Relaxed structures: I4/mmm Sr2ZnN2(001) on Fm-3m BaO(100)

1 cell of Sr2ZnN2(001) on 1 of BaO(100), with [100] along [011]; the film is strained by +1.6% and +1.6% in the plane and −0.5% along its normal. The learned potential PET-MAD placed the film on the substrate, for up to three pairs of terminations. DFT then relaxed up to 6 Å on each side of the interface, with the rest of the substrate held and the rest of the film rigid, and the same atoms of each slab alone.

The interface (7 Ba, 8 N, 7 O, 8 Sr and 4 Zn atoms), relaxed in r2SCAN+rVV10:
34
Lattice="3.9007 0 0 0 3.9007 0 0 0 56" pbc="T T F"
Ba 3.9 3.9 6.893
O 1.946 1.942 7.031
O 3.893 0.004 9.564
Ba 1.953 1.954 9.622
Ba 0 0 12.402
O 1.95 1.95 12.402
O 0 0 15.161
Ba 1.95 1.95 15.161
Ba 0 0 17.919
O 1.95 1.95 17.919
O 3.898 0.007 20.652
Ba 1.954 1.949 20.683
Ba 0.005 0.001 23.444
O 1.953 1.954 23.48
Sr 1.956 1.952 25.969
N 0.004 0.003 26.156
Zn 0.006 0.002 27.979
N 0.009 0.002 29.795
Sr 1.959 1.952 29.985
Sr 0.009 0.001 32.306
N 1.959 1.952 32.494
Zn 1.959 1.952 34.32
N 1.959 1.952 36.147
Sr 0.009 0.001 36.335
Sr 1.959 1.952 38.667
N 0.009 0.002 38.855
Zn 0.009 0.001 40.682
N 0.009 0.002 42.509
Sr 1.959 1.952 42.697
Sr 0.005 0.001 45.022
N 1.96 1.952 45.198
Zn 1.962 1.953 47.022
N 1.964 1.952 48.843
Sr 0.015 0.004 49.11

The strained slab of I4/mmm Sr2ZnN2(001) alone (8 N, 8 Sr and 4 Zn atoms), relaxed in r2SCAN+rVV10:
20
Lattice="3.9007 0 0 0 3.9007 0 0 0 38.4" pbc="T T F"
Sr 1.957 1.954 7.635
N 3.896 0.005 7.847
Zn 0.005 0.003 9.671
N 0.01 0.002 11.491
Sr 1.958 1.952 11.684
Sr 0.009 0.001 14.002
N 1.959 1.952 14.19
Zn 1.96 1.952 16.017
N 1.96 1.952 17.844
Sr 0.009 0.001 18.032
Sr 1.959 1.952 20.363
N 0.009 0.002 20.552
Zn 0.009 0.001 22.378
N 0.009 0.002 24.205
Sr 1.959 1.952 24.393
Sr 0.005 0.001 26.718
N 1.96 1.952 26.895
Zn 1.962 1.953 28.719
N 1.964 1.952 30.539
Sr 0.015 0.004 30.806
